Relaxed structures from a DFT study of these cases:
- an inhibitor layer of acetylacetone (enol) (bound by Hacac → C5H7O2* + H*) on bare C54-TiSi2(001)
- a full inhibitor layer of acetylacetone (enol) (bound by Hacac → C5H7O2* + H*) on bare C54-TiSi2(001)

They can include metastable forms and reference structures, such as a clean host or a free molecule. Learned potentials proposed many of the starting structures, and made any amorphous part.

A slab (C25H40O10Si64Ti32), relaxed in r2SCAN+rVV10 with the first 48 atoms held:
171
Lattice="12.5473 0 0 -1.763 12.492 0 0 0 25" pbc="T T F"
Si 4.962 0.254 6
Ti 2.242 0.781 6
Si 12.07 1.307 6
Si 9.447 1.816 6
Ti 6.727 2.342 6
Si 4.008 2.869 6
Si 1.384 3.377 6
Ti 11.212 3.904 6
Si 8.493 4.43 6
Si 5.869 4.939 6
Ti 3.15 5.465 6
Si 0.43 5.992 6
Si 10.354 6.5 6
Ti 7.634 7.027 6
Si 4.915 7.553 6
Si 2.292 8.062 6
Ti -0.428 8.588 6
Si 9.4 9.115 6
Si 6.776 9.623 6
Ti 4.057 10.15 6
Si 1.338 10.676 6
Si -1.286 11.184 6
Ti 8.542 11.711 6
Si 5.822 12.238 6
Ti 0 0 8.127
Si 9.828 0.527 8.127
Si 7.204 1.035 8.127
Ti 4.485 1.562 8.127
Si 1.765 2.088 8.127
Si 11.689 2.596 8.127
Ti 8.97 3.123 8.127
Si 6.25 3.65 8.127
Si 3.627 4.158 8.127
Ti 0.907 4.684 8.127
Si 10.735 5.211 8.127
Si 8.112 5.719 8.127
Ti 5.392 6.246 8.127
Si 2.673 6.773 8.127
Si 0.049 7.281 8.127
Ti 9.877 7.808 8.127
Si 7.158 8.334 8.127
Si 4.534 8.842 8.127
Ti 1.815 9.369 8.127
Si -0.905 9.896 8.127
Si 9.019 10.404 8.127
Ti 6.299 10.931 8.127
Si 3.58 11.457 8.127
Si 0.956 11.965 8.127
Si 3.613 0.469 10.214
Si 5.372 2.647 10.213
Si 4.486 5.157 10.201
Si 1.776 5.789 10.245
Si 5.413 9.777 10.23
Ti 0.006 10.956 10.213
Si 0.938 1.021 10.314
Si 8.045 2.085 10.269
Ti 2.686 3.121 10.282
Si -0.015 3.631 10.258
Si 9.887 4.144 10.304
Ti 7.193 4.671 10.261
Si 8.882 6.817 10.309
Si 6.338 7.281 10.331
Ti 3.589 7.799 10.292
Si 10.809 8.883 10.277
Si 2.743 10.422 10.271
Si 9.83 11.486 10.303
Si 7.256 11.933 10.297
Ti 4.542 12.477 10.279
Ti 10.755 1.558 10.426
Ti 11.633 6.268 10.354
Si 0.86 8.369 10.356
Ti 8.097 9.392 10.392
Si 5.8 1.517 12.215
Si 3.221 1.625 12.213
Si 2.124 4.585 12.236
Si 3.979 6.278 12.2
Si 5.157 10.986 12.194
Si 7.745 3.31 12.329
Si -0.458 4.75 12.315
Si 3.147 9.276 12.349
Si 0.749 9.9 12.332
Si 6.491 5.81 12.38
Si 10.962 7.566 12.434
Si -0.377 12.276 12.379
Ti 8.346 0.727 12.487
Ti 0.63 2.392 12.527
Ti 4.828 3.858 12.515
Ti 9.351 5.463 12.463
Ti 10.481 10.202 12.525
Ti 2.468 11.799 12.533
Si 11.133 0.165 12.605
Si 10.322 2.927 12.633
Ti 1.357 6.988 12.579
Si 8.629 8.17 12.566
Ti 5.622 8.339 12.689
Si 7.663 10.812 12.672
H 7.815 6.346 13.14
H -0.405 9.461 13.229
H 6.088 4.85 13.629
O -0.536 7.328 13.877
O 7.545 8.419 13.923
H 11.256 0.561 14.061
H 10.428 2.643 14.112
O 7.747 0.699 14.337
O 3.988 3.459 14.294
O 3.151 12.047 14.338
O 1.207 2.471 14.375
O 9.744 5.588 14.391
O 2.166 6.814 14.392
O 4.897 7.518 14.376
H 5.172 9.832 14.363
C 7.424 9.844 14.418
O 10.359 10.234 14.424
C 6.032 10.019 15.012
C -0.748 7.662 15.163
H 5.935 11.058 15.302
H 1.193 8.527 15.378
H -0.127 9.678 15.401
C 3.955 3.071 15.505
H 0.804 5.012 15.545
C 2.474 6.33 15.533
C 4.9 6.958 15.518
C 9.654 10.376 15.517
C 7.454 0.766 15.579
C 1.543 2.292 15.595
C 9.958 5.987 15.573
H 6.815 6.061 15.584
C 8.325 10.159 15.552
C 3.361 12.201 15.593
H 6.067 2.996 15.72
C 0.177 8.683 15.734
C 10.833 7.048 15.92
H 5.902 9.41 15.908
H 12.353 1.128 16.004
H 8.876 2.28 16.032
C 2.822 2.507 16.12
C 3.735 6.459 16.121
H 1.31 11.992 16.116
C 6.262 0.296 16.159
C 6.227 6.751 16.195
H 6.81 7.671 16.235
C 5.199 3.3 16.307
H 8.432 4.674 16.292
C 1.405 5.573 16.266
H 9.405 0.654 16.404
C 8.541 1.327 16.448
H 2.293 10.563 16.418
C 0.419 1.884 16.5
H 5.293 4.371 16.487
H 7.845 10.301 16.516
H -1.314 11.444 16.485
C 2.284 11.656 16.483
H -0.23 2.754 16.659
C 9.282 5.232 16.683
H 0.732 6.269 16.772
H 0.163 8.664 16.823
C 10.412 10.777 16.752
H 1.826 4.894 17.005
H 10.806 7.343 16.963
H 9.983 4.512 17.121
H 3.848 6.015 17.101
H 6.231 0.381 17.238
H 2.937 2.265 17.169
H 6.112 6.339 17.197
H 10.845 9.907 17.249
H 5.193 2.771 17.258
H 0.765 1.523 17.468
H 8.231 1.457 17.484
H 8.954 5.899 17.482
H 9.756 11.28 17.463
H 2.409 11.948 17.524
